Relaxed structures from a DFT study of an N dangling bond (backed by three Ga) near the interface of HfO2 on GaN(0001)

They can include metastable forms and reference structures, such as a clean host or a free molecule. Learned potentials proposed many of the starting structures, and made any amorphous part.

A periodic cell (Ga75H3Hf36N75O73, net moment 1 μB), relaxed in r2SCAN:
262
Lattice="11.4785 0 0 -0.4415 11.47 0 0.3635 -0.1144 23.3649" pbc="T T T"
N 6.674 0.475 0.022
N 5.733 3.482 0.026
N 3.479 1.102 0.137
N 8.934 2.647 0.088
N 10.964 4.76 0.139
N 4.858 6.455 0.106
N 1.814 7.069 0.102
N 10.232 7.901 0.069
N 0.946 10.296 0.066
N 0.527 1.664 0.182
N 2.551 4.036 0.166
N 6.976 8.68 0.168
N 4.131 9.412 0.158
N 7.987 5.675 0.251
N 9.291 10.976 0.28
Ga 5.286 1.707 0.703
Ga 4.347 4.65 0.73
Ga 0.529 8.463 0.689
Ga 8.796 9.118 0.689
Ga 2.76 10.668 0.677
Ga 8.438 0.895 0.769
Ga 7.51 3.83 0.767
Ga 1.232 5.327 0.808
Ga 9.81 6.14 0.818
Ga 5.803 10.127 0.804
Ga 10.698 2.965 0.856
Ga 6.614 6.905 0.936
Ga 3.522 7.681 0.872
Ga 2.166 2.28 0.969
Ga -0.383 11.449 0.964
N 8.43 0.805 2.724
N 5.308 1.582 2.669
N 7.537 3.853 2.731
N 4.412 4.631 2.713
N 0.487 8.438 2.681
N 8.857 9.178 2.689
N 2.699 10.731 2.683
N 10.645 3.05 2.805
N 1.325 5.371 2.763
N 9.749 6.141 2.767
N 6.64 6.902 2.832
N 3.547 7.674 2.796
N 5.796 10.018 2.756
N 11.51 -0.009 2.857
N 2.225 2.311 2.868
Ga 6.658 0.326 3.371
Ga 3.578 1.022 3.388
Ga 8.862 2.575 3.404
Ga 5.753 3.363 3.353
Ga 2.668 4.121 3.414
Ga 11.056 4.85 3.424
Ga 7.99 5.626 3.42
Ga 4.862 6.389 3.421
Ga 1.771 7.157 3.396
Ga 10.196 7.937 3.369
Ga 7.106 8.714 3.393
Ga 4.024 9.475 3.371
Ga 0.956 10.188 3.395
Ga 9.273 10.95 3.396
Ga 0.459 1.784 3.483
N 6.674 0.278 5.324
N 3.582 1.02 5.338
N 5.78 3.333 5.315
N 10.195 7.919 5.34
N 7.112 8.684 5.349
N 4.022 9.443 5.333
N 0.473 1.788 5.412
N 8.877 2.558 5.363
N 2.683 4.101 5.365
N 11.07 4.85 5.381
N 7.991 5.624 5.369
N 4.891 6.39 5.365
N 1.792 7.147 5.357
N 0.934 10.192 5.354
N 9.303 10.957 5.35
Ga 11.514 -0.01 5.997
Ga 8.436 0.767 5.995
Ga 5.351 1.541 5.955
Ga 2.257 2.3 5.977
Ga 10.634 3.073 6.037
Ga 7.55 3.834 5.98
Ga 4.459 4.604 5.978
Ga 1.356 5.368 6.014
Ga 9.758 6.139 6.011
Ga 6.66 6.906 5.999
Ga 3.562 7.665 5.989
Ga 0.473 8.415 6.01
Ga 8.872 9.18 6.015
Ga 5.785 9.957 5.974
Ga 2.7 10.705 5.986
N 5.371 1.514 7.897
N 2.266 2.291 7.925
N 7.574 3.82 7.937
N 4.477 4.594 7.925
N 5.789 9.934 7.931
N 2.699 10.694 7.939
N 11.525 -0.001 7.954
N 8.454 0.743 7.956
N 10.658 3.065 8.012
N 1.367 5.355 7.982
N 9.764 6.125 7.979
N 6.664 6.898 7.964
N 3.564 7.65 7.955
N 0.471 8.402 7.974
N 8.88 9.176 7.978
Ga 3.605 1.019 8.524
Ga 5.797 3.296 8.515
Ga 2.717 4.07 8.543
Ga 6.68 0.233 8.569
Ga 0.521 1.766 8.596
Ga 8.88 2.523 8.579
Ga 11.082 4.865 8.644
Ga 7.99 5.615 8.58
Ga 4.893 6.378 8.584
Ga 1.806 7.142 8.609
Ga 7.113 8.686 8.627
Ga 4.034 9.429 8.585
Ga 0.925 10.194 8.571
Ga 9.34 10.947 8.636
Ga 10.183 7.903 8.653
N 5.816 3.269 10.443
N 6.697 0.208 10.521
N 3.636 1.015 10.453
N 2.763 4.048 10.49
N 7.975 5.598 10.538
N 0.926 10.189 10.517
N 0.565 1.763 10.585
N 8.893 2.489 10.564
N 4.875 6.37 10.56
N 1.796 7.122 10.603
N 10.18 7.889 10.624
N 7.11 8.694 10.588
N 4.028 9.425 10.55
N 9.375 10.941 10.611
N 11.102 4.862 10.667
Ga 7.548 3.792 11.045
Ga 5.396 1.506 11.12
Ga 2.37 2.277 11.123
Ga 10.675 3.033 11.079
Ga 4.532 4.542 11.104
Ga 1.466 5.287 11.147
Ga 6.663 6.907 11.131
Ga 2.701 10.723 11.062
Ga 8.436 0.674 11.161
Ga 3.561 7.666 11.192
Ga 0.464 8.438 11.152
Ga 11.576 -0.022 11.264
Ga 9.7 6.124 11.304
Ga 5.766 9.952 11.27
Ga 8.87 9.17 11.35
O 5.387 1.299 12.924
O 10.621 2.779 12.946
O 7.526 3.663 12.923
O 4.847 4.227 12.931
H 8.838 9.262 12.905
O 2.512 11.01 12.857
O 2.527 2.38 13.03
O 2.101 5.242 12.976
O 6.421 6.904 12.986
O 0.651 8.575 13.047
O 8.32 0.589 13.101
O 9.26 6.204 13.089
O 3.39 7.856 13.094
O 5.64 9.933 13.142
O 0.357 0.055 13.158
Hf 8.826 2.456 13.886
Hf 1.564 6.996 13.944
Hf 0.722 1.904 13.985
Hf 3.977 0.785 14.117
Hf 6.475 5.111 14.072
Hf 5.144 8.032 14.172
Hf 3.389 4.316 14.313
Hf 1.275 10.158 14.345
O 4.721 6.022 14.612
Hf 6.946 11.038 14.633
O 0.005 5.917 14.73
Hf 9.469 6.143 15.018
O 6.857 8.967 14.951
O 8.973 4.066 15.062
O 3.144 10.392 15.136
O 1.933 0.781 15.171
O 1.537 3.353 15.252
O 10.512 1.807 15.392
O 4.052 2.5 15.403
O 5.624 0.361 15.506
O 7.812 1.674 15.538
O 2.456 5.799 15.536
O 1.519 8.212 15.536
O 7.468 6.315 15.588
O 6.077 4.075 15.759
O -0.074 10.125 15.838
O 8.615 10.671 15.882
O 4.335 8.341 16.137
O 9.734 7.902 16.22
Hf 0.718 4.87 16.396
Hf 7.856 8.748 16.634
Hf 10.752 0.134 16.675
Hf 6.038 2.194 16.666
Hf 4.265 10.365 16.821
Hf 2.593 2.1 16.925
Hf 9.373 3.083 16.903
O 9.991 5.215 16.855
Hf 3.006 7.125 17.03
O 6.298 10.124 17.1
Hf 0.012 8.527 17.222
O 4.621 5.75 17.289
Hf 6.68 5.404 17.417
O 3.582 0.432 17.645
O 0.906 1.233 17.616
O 7.548 3.392 17.592
O 2.313 4.078 17.622
O 0.754 6.522 17.553
O 11.318 3.591 17.711
O 6.897 7.445 17.908
O 2.024 8.857 17.926
O 9.857 1.378 18.075
O 4.428 2.766 18.066
O 10.691 10.181 18.211
O 6.109 0.848 18.295
O 8.243 9.495 18.638
Hf 3.856 4.698 18.835
O 8.418 5.731 18.817
O 4.436 9.774 18.811
Hf 10.383 5.532 18.87
O 3.132 6.68 19.08
O 10.419 7.593 19.093
Hf 6.416 10.493 19.134
Hf 11.522 2.194 19.246
O 5.89 4.793 19.233
Hf 4.373 1.095 19.569
O 10.043 3.637 19.69
Hf 7.94 7.534 19.706
Hf 2.84 8.984 19.747
O 2.427 2.167 19.87
Hf 9.664 10.415 19.938
O 2.401 10.848 20.342
O 8.374 0.096 20.369
O 11.305 0.56 20.412
O 6.464 8.861 20.397
O 5.753 -0.018 20.687
O 5.552 2.449 20.66
O 1.527 4.988 20.7
O 1.369 7.812 20.794
O 3.994 4.67 21.006
O 9.071 8.71 20.999
O 10.114 5.856 21.055
O 3.994 7.957 21.114
Hf 6.178 4.367 21.175
O 6.899 6.426 21.176
O 11.265 9.815 21.16
O 0.237 2.876 21.293
O 7.935 3.346 21.261
Hf 10.868 7.789 21.29
Hf 7.111 1.278 21.419
Hf 2.701 6.418 21.419
Hf 1.435 -0.064 21.625
Hf 2.193 3.294 21.565
Hf 9.991 3.886 21.706
O 3.307 1.256 22.112
Hf 5.785 8.026 22.054
H 8.246 5.793 22.624
H 9.737 10.903 22.632

A periodic cell (Ga75H3Hf36N75O73, charge +1), relaxed in HSE06:
262
Lattice="11.4785 0 0 -0.4415 11.47 0 0.3635 -0.1144 23.3649" pbc="T T T"
N 6.668 0.475 0.041
N 5.73 3.478 0.046
N 8.934 2.645 0.116
N 4.856 6.461 0.129
N 1.814 7.068 0.121
N 10.226 7.898 0.083
N 0.938 10.294 0.092
N 3.467 1.098 0.16
N 0.517 1.663 0.221
N 2.553 4.034 0.185
N 10.962 4.755 0.163
N 6.971 8.68 0.185
N 4.126 9.413 0.183
N 7.98 5.674 0.271
N 9.287 10.974 0.304
Ga 5.277 1.704 0.715
Ga 4.347 4.651 0.738
Ga 0.523 8.459 0.698
Ga 8.795 9.116 0.699
Ga 2.752 10.668 0.697
Ga 8.434 0.894 0.785
Ga 7.508 3.828 0.776
Ga 1.233 5.325 0.818
Ga 9.805 6.138 0.826
Ga 5.799 10.123 0.817
Ga 10.694 2.964 0.88
Ga 6.609 6.905 0.948
Ga 3.52 7.683 0.885
Ga 2.16 2.28 0.987
Ga -0.387 11.447 0.984
N 8.427 0.804 2.74
N 5.305 1.581 2.683
N 7.535 3.851 2.744
N 4.411 4.63 2.725
N 0.484 8.436 2.694
N 8.855 9.176 2.701
N 2.697 10.729 2.701
N 10.642 3.049 2.825
N 1.323 5.369 2.775
N 9.746 6.139 2.778
N 6.638 6.901 2.844
N 3.545 7.673 2.81
N 5.794 10.017 2.769
N 11.508 -0.012 2.877
N 2.224 2.31 2.886
Ga 6.655 0.326 3.377
Ga 3.575 1.021 3.398
Ga 8.859 2.575 3.412
Ga 5.75 3.362 3.357
Ga 2.667 4.12 3.419
Ga 11.054 4.85 3.43
Ga 7.987 5.625 3.424
Ga 4.86 6.388 3.426
Ga 1.769 7.155 3.401
Ga 10.194 7.935 3.374
Ga 7.104 8.713 3.397
Ga 4.022 9.473 3.376
Ga 0.953 10.185 3.403
Ga 9.27 10.949 3.404
Ga 0.457 1.783 3.491
N 6.672 0.279 5.329
N 3.581 1.02 5.345
N 5.778 3.334 5.319
N 10.194 7.918 5.345
N 4.02 9.443 5.337
N 0.471 1.789 5.419
N 8.874 2.559 5.37
N 2.683 4.102 5.371
N 11.069 4.851 5.387
N 7.99 5.624 5.373
N 4.889 6.391 5.369
N 1.791 7.147 5.361
N 7.11 8.685 5.353
N 0.933 10.192 5.36
N 9.3 10.957 5.356
Ga 11.513 -0.01 5.994
Ga 8.434 0.768 5.994
Ga 5.35 1.542 5.957
Ga 2.255 2.301 5.975
Ga 10.633 3.074 6.036
Ga 7.547 3.835 5.98
Ga 4.458 4.604 5.978
Ga 1.355 5.369 6.012
Ga 9.757 6.139 6.01
Ga 6.659 6.906 5.996
Ga 3.561 7.666 5.987
Ga 0.472 8.415 6.008
Ga 8.87 9.18 6.013
Ga 5.784 9.958 5.973
Ga 2.699 10.705 5.987
N 11.526 -0.001 7.947
N 5.371 1.516 7.895
N 2.267 2.292 7.921
N 7.574 3.822 7.934
N 4.478 4.594 7.922
N 5.789 9.934 7.926
N 2.701 10.695 7.936
N 8.454 0.745 7.951
N 10.657 3.067 8.009
N 1.368 5.356 7.977
N 9.764 6.126 7.974
N 6.665 6.898 7.958
N 3.565 7.651 7.95
N 0.473 8.403 7.969
N 8.881 9.176 7.972
Ga 3.605 1.02 8.519
Ga 5.798 3.297 8.513
Ga 2.717 4.07 8.534
Ga 6.68 0.234 8.563
Ga 0.521 1.767 8.585
Ga 8.878 2.524 8.572
Ga 11.083 4.867 8.634
Ga 7.99 5.617 8.574
Ga 4.894 6.38 8.578
Ga 1.808 7.144 8.6
Ga 10.186 7.904 8.642
Ga 7.112 8.685 8.617
Ga 4.035 9.43 8.58
Ga 0.926 10.196 8.564
Ga 9.341 10.948 8.626
N 3.635 1.019 10.444
N 5.817 3.27 10.438
N 6.698 0.209 10.508
N 2.761 4.05 10.476
N 7.976 5.6 10.529
N 4.875 6.371 10.548
N 4.028 9.427 10.541
N 0.929 10.194 10.505
N 0.565 1.767 10.565
N 8.892 2.494 10.552
N 11.104 4.863 10.649
N 1.797 7.126 10.586
N 10.188 7.892 10.606
N 7.11 8.691 10.573
N 9.378 10.947 10.594
Ga 7.547 3.796 11.04
Ga 8.438 0.676 11.144
Ga 5.395 1.505 11.114
Ga 2.367 2.28 11.11
Ga 10.676 3.034 11.065
Ga 4.528 4.543 11.09
Ga 1.466 5.292 11.126
Ga 6.663 6.907 11.124
Ga 0.47 8.444 11.14
Ga 2.703 10.727 11.056
Ga 11.579 -0.017 11.25
Ga 3.561 7.667 11.183
Ga 9.704 6.129 11.287
Ga 8.873 9.171 11.326
Ga 5.769 9.952 11.255
O 2.51 11.016 12.847
O 5.385 1.286 12.912
O 10.624 2.766 12.922
O 7.531 3.677 12.916
O 4.822 4.226 12.915
H 8.845 9.263 12.885
O 2.507 2.397 13.013
O 2.071 5.256 12.956
O 6.42 6.895 12.975
O 0.665 8.571 13.03
O 0.362 0.06 13.136
O 8.327 0.595 13.075
O 9.311 6.218 13.073
O 3.4 7.851 13.078
O 5.66 9.922 13.123
Hf 8.828 2.459 13.87
Hf 0.717 1.904 13.978
Hf 1.568 7.003 13.95
Hf 3.978 0.783 14.114
Hf 6.445 5.103 14.065
Hf 5.15 8.03 14.165
Hf 3.36 4.311 14.29
Hf 1.274 10.167 14.333
O 4.709 6.021 14.596
Hf 6.947 11.043 14.603
O 0.013 5.933 14.742
O 9.03 4.056 15.045
Hf 9.472 6.146 15.004
O 6.85 8.978 14.958
O 3.143 10.405 15.125
O 1.933 0.785 15.154
O 1.529 3.359 15.245
O 10.515 1.799 15.38
O 4.042 2.5 15.383
O 5.631 0.353 15.497
O 7.807 1.678 15.503
O 2.457 5.8 15.525
O 1.516 8.229 15.528
O 7.469 6.27 15.553
O 6.066 4.067 15.755
O -0.075 10.133 15.827
O 8.605 10.688 15.878
O 4.321 8.342 16.122
O 9.729 7.907 16.213
Hf 0.722 4.881 16.4
Hf 7.868 8.79 16.638
Hf 10.759 0.138 16.677
Hf 6.051 2.192 16.655
Hf 4.263 10.359 16.814
Hf 2.6 2.107 16.911
Hf 9.389 3.091 16.882
O 9.99 5.228 16.855
Hf 3.005 7.121 17.035
O 6.286 10.115 17.121
Hf 0.018 8.527 17.201
O 4.626 5.76 17.299
Hf 6.685 5.403 17.402
O 0.778 6.538 17.533
O 3.587 0.44 17.631
O 0.907 1.251 17.609
O 7.562 3.394 17.562
O 2.318 4.08 17.616
O 11.31 3.617 17.73
O 6.933 7.436 17.879
O 2.031 8.851 17.928
O 4.434 2.766 18.049
O 9.867 1.392 18.064
O 10.68 10.173 18.2
O 6.117 0.854 18.291
O 8.237 9.497 18.649
Hf 3.866 4.695 18.832
O 8.405 5.717 18.84
O 4.421 9.8 18.815
Hf 10.359 5.518 18.88
O 3.13 6.672 19.092
O 10.427 7.571 19.104
Hf 6.409 10.495 19.143
Hf 11.517 2.192 19.244
O 5.896 4.781 19.224
Hf 4.387 1.099 19.542
O 10.05 3.627 19.716
Hf 7.926 7.533 19.701
Hf 2.84 8.982 19.752
O 2.469 2.178 19.884
Hf 9.664 10.409 19.939
O 8.377 0.09 20.381
O 11.32 0.546 20.398
O 6.454 8.85 20.394
O 2.388 10.835 20.362
O 5.758 -0.009 20.682
O 5.56 2.444 20.664
O 1.529 4.984 20.755
O 1.372 7.815 20.812
O 4.005 4.676 21.007
O 9.069 8.695 20.989
O 10.126 5.84 21.072
O 3.993 7.962 21.129
Hf 6.187 4.355 21.159
O 6.888 6.426 21.188
O 11.245 9.813 21.186
O 0.257 2.851 21.3
O 7.941 3.332 21.288
Hf 10.863 7.78 21.288
Hf 7.113 1.274 21.427
Hf 2.703 6.42 21.428
Hf 1.429 -0.076 21.636
Hf 2.21 3.288 21.574
Hf 10.012 3.874 21.723
Hf 5.786 8.019 22.059
O 3.302 1.237 22.168
H 8.238 5.787 22.645
H 9.741 10.899 22.66

A periodic cell (Ga75H3Hf36N75O73, net moment 1 μB), relaxed in HSE06:
262
Lattice="11.4785 0 0 -0.4415 11.47 0 0.3635 -0.1144 23.3649" pbc="T T T"
N 6.712 0.425 0.073
N 8.949 2.607 0.093
N 5.771 3.395 0.073
N 2.562 3.988 0.118
N 4.887 6.391 0.121
N 1.828 7.027 0.128
N 10.241 7.873 0.096
N 0.982 10.251 0.108
N 0.542 1.587 0.204
N 10.973 4.724 0.156
N 6.989 8.639 0.205
N 4.16 9.344 0.211
N 8.002 5.642 0.273
N 9.32 10.925 0.328
N 3.638 0.975 0.51
Ga 4.366 4.579 0.72
Ga 0.545 8.424 0.699
Ga 8.808 9.078 0.721
Ga 2.784 10.574 0.745
Ga 8.478 0.849 0.781
Ga 5.392 1.644 0.839
Ga 10.724 2.916 0.837
Ga 7.543 3.794 0.777
Ga 1.254 5.271 0.797
Ga 9.827 6.11 0.825
Ga 5.83 10.081 0.839
Ga 2.215 2.216 0.885
Ga 6.624 6.864 0.945
Ga 3.546 7.607 0.884
Ga -0.35 11.385 0.995
N 8.461 0.766 2.749
N 4.435 4.58 2.719
N 0.505 8.394 2.703
N 8.874 9.138 2.723
N 5.373 1.547 2.786
N 2.252 2.268 2.833
N 10.668 3.008 2.8
N 7.567 3.819 2.751
N 1.348 5.324 2.761
N 9.77 6.105 2.78
N 6.658 6.86 2.848
N 3.569 7.623 2.813
N 5.819 9.979 2.792
N 2.72 10.665 2.753
N -0.383 11.414 2.889
Ga 6.703 0.277 3.419
Ga 3.599 0.985 3.389
Ga 8.891 2.539 3.409
Ga 5.788 3.34 3.387
Ga 2.687 4.066 3.4
Ga 11.078 4.807 3.413
Ga 8.013 5.592 3.427
Ga 4.88 6.339 3.425
Ga 1.79 7.109 3.397
Ga 10.217 7.897 3.38
Ga 7.124 8.669 3.409
Ga 4.051 9.42 3.398
Ga 0.973 10.139 3.424
Ga 9.299 10.914 3.411
Ga 0.494 1.75 3.465
N 3.597 0.992 5.347
N 5.799 3.313 5.344
N 6.696 0.243 5.363
N 0.491 1.762 5.404
N 8.893 2.529 5.373
N 2.7 4.068 5.361
N 11.086 4.821 5.377
N 8.007 5.595 5.379
N 4.905 6.357 5.372
N 1.808 7.114 5.362
N 10.211 7.888 5.353
N 7.126 8.651 5.366
N 4.042 9.407 5.357
N 0.949 10.16 5.378
N 9.318 10.928 5.366
Ga 8.456 0.74 6.01
Ga 5.365 1.514 5.962
Ga 2.272 2.271 5.975
Ga 10.654 3.044 6.03
Ga 7.569 3.807 5.992
Ga 4.47 4.575 5.987
Ga 1.372 5.335 6.006
Ga 9.775 6.108 6.009
Ga 6.674 6.873 6.003
Ga 3.576 7.631 5.995
Ga 0.489 8.383 6.015
Ga 8.886 9.151 6.019
Ga 5.803 9.924 5.994
Ga 2.718 10.678 5.989
Ga 11.089 11.437 5.994
N 11.533 -0.017 7.948
N 5.38 1.497 7.904
N 2.276 2.271 7.922
N 7.581 3.801 7.945
N 4.485 4.573 7.931
N 5.799 9.913 7.945
N 2.713 10.678 7.939
N 8.463 0.726 7.964
N 10.666 3.048 8.004
N 1.376 5.335 7.974
N 9.772 6.104 7.973
N 6.673 6.876 7.966
N 3.575 7.628 7.958
N 0.483 8.384 7.974
N 8.889 9.157 7.978
Ga 3.614 1.002 8.53
Ga 5.803 3.276 8.528
Ga 2.724 4.05 8.541
Ga 6.686 0.218 8.579
Ga 0.529 1.751 8.588
Ga 8.887 2.506 8.579
Ga 11.09 4.848 8.635
Ga 7.998 5.597 8.581
Ga 4.902 6.357 8.589
Ga 1.816 7.123 8.604
Ga 10.193 7.884 8.642
Ga 7.121 8.664 8.629
Ga 4.04 9.411 8.59
Ga 0.938 10.183 8.561
Ga 9.35 10.93 8.634
N 6.696 0.201 10.525
N 3.638 1.01 10.454
N 5.813 3.256 10.454
N 2.759 4.039 10.479
N 7.977 5.588 10.533
N 4.027 9.418 10.546
N 0.933 10.196 10.498
N 0.563 1.764 10.563
N 8.889 2.484 10.552
N 11.102 4.855 10.647
N 4.877 6.356 10.556
N 1.796 7.118 10.587
N 10.187 7.881 10.601
N 7.112 8.677 10.583
N 9.376 10.937 10.599
Ga 5.392 1.492 11.149
Ga 2.365 2.269 11.12
Ga 10.671 3.026 11.069
Ga 7.546 3.785 11.052
Ga 4.523 4.529 11.111
Ga 1.465 5.282 11.13
Ga 6.665 6.894 11.14
Ga 0.468 8.448 11.122
Ga 2.704 10.72 11.077
Ga 8.438 0.669 11.162
Ga 3.563 7.657 11.188
Ga 11.578 -0.02 11.251
Ga 9.702 6.121 11.294
Ga 8.876 9.16 11.333
Ga 5.769 9.94 11.265
O 5.361 1.278 12.949
O 10.597 2.78 12.918
O 7.517 3.678 12.923
O 4.796 4.223 12.936
O 2.054 5.271 12.946
H 8.854 9.249 12.889
O 2.504 11.028 12.861
O 2.495 2.398 13.016
O 6.411 6.889 12.983
O 0.643 8.62 12.998
O 0.338 0.082 13.123
O 8.307 0.607 13.086
O 9.281 6.235 13.072
O 3.397 7.862 13.074
O 5.647 9.918 13.126
Hf 8.815 2.465 13.899
Hf 1.545 7.045 13.905
Hf 0.697 1.932 13.986
Hf 6.43 5.094 14.085
Hf 3.924 0.827 14.159
Hf 5.149 8.039 14.177
Hf 3.338 4.339 14.325
Hf 1.237 10.203 14.335
O 4.703 6.03 14.608
Hf 6.892 11.083 14.623
O 11.454 5.99 14.704
Hf 9.441 6.178 15.008
O 6.826 9.006 14.979
O 1.883 0.806 15.147
O 9.002 4.087 15.053
O 1.484 3.414 15.205
O 3.091 10.459 15.164
O 10.471 1.834 15.369
O 3.976 2.534 15.439
O 2.427 5.9 15.445
O 5.577 0.391 15.537
O 7.757 1.696 15.502
O 1.467 8.282 15.484
O 7.443 6.282 15.552
O 6.037 4.083 15.778
O -0.138 10.16 15.804
O 8.559 10.733 15.868
O 4.297 8.385 16.104
O 9.697 7.939 16.222
Hf 0.708 4.949 16.347
Hf 10.734 0.18 16.679
Hf 6.024 2.217 16.708
Hf 7.852 8.867 16.659
Hf 9.391 3.137 16.902
O 9.989 5.259 16.862
Hf 4.207 10.398 16.851
Hf 2.553 2.203 17.036
Hf 2.995 7.139 17.007
O 6.247 10.172 17.132
Hf 0.002 8.581 17.176
O 4.66 5.855 17.31
O 2.415 4.315 17.407
Hf 6.692 5.449 17.41
O 0.857 1.226 17.55
O 0.741 6.599 17.512
O 7.558 3.436 17.574
O 3.559 0.509 17.704
O 11.381 3.63 17.659
O 6.936 7.49 17.882
O 2.052 8.897 17.872
O 9.831 1.437 18.046
O 4.443 2.833 18.08
O 10.641 10.199 18.193
O 6.094 0.904 18.35
O 8.204 9.572 18.669
Hf 3.847 4.735 18.799
O 8.419 5.777 18.834
O 4.428 9.808 18.831
Hf 10.387 5.596 18.876
O 3.095 6.729 19.071
O 10.422 7.63 19.122
Hf 11.551 2.251 19.209
O 5.885 4.838 19.237
Hf 6.373 10.559 19.163
O 2.229 2.605 19.373
Hf 4.292 1.153 19.643
O 10.077 3.693 19.667
Hf 7.919 7.585 19.703
Hf 2.848 8.947 19.719
Hf 9.653 10.478 19.952
O 11.394 0.572 20.339
O 2.345 10.759 20.327
O 8.353 0.156 20.423
O 6.441 8.899 20.425
O 5.705 0.046 20.729
O 5.54 2.5 20.685
O 1.419 5.087 20.694
O 1.35 7.883 20.832
O 3.938 4.707 20.961
O 9.042 8.742 20.993
Hf 6.174 4.398 21.148
O 10.097 5.88 21.078
O 3.992 7.939 21.134
O 6.894 6.454 21.179
O 11.176 9.863 21.232
O 0.241 2.865 21.296
O 7.936 3.391 21.279
Hf 10.84 7.835 21.293
Hf 2.194 3.328 21.442
Hf 2.642 6.438 21.407
Hf 7.078 1.321 21.477
O 2.982 1.454 21.476
Hf 1.46 -0.04 21.638
Hf 10.011 3.907 21.688
Hf 5.781 8.017 22.056
H 8.264 5.761 22.647
H 9.799 10.811 22.685
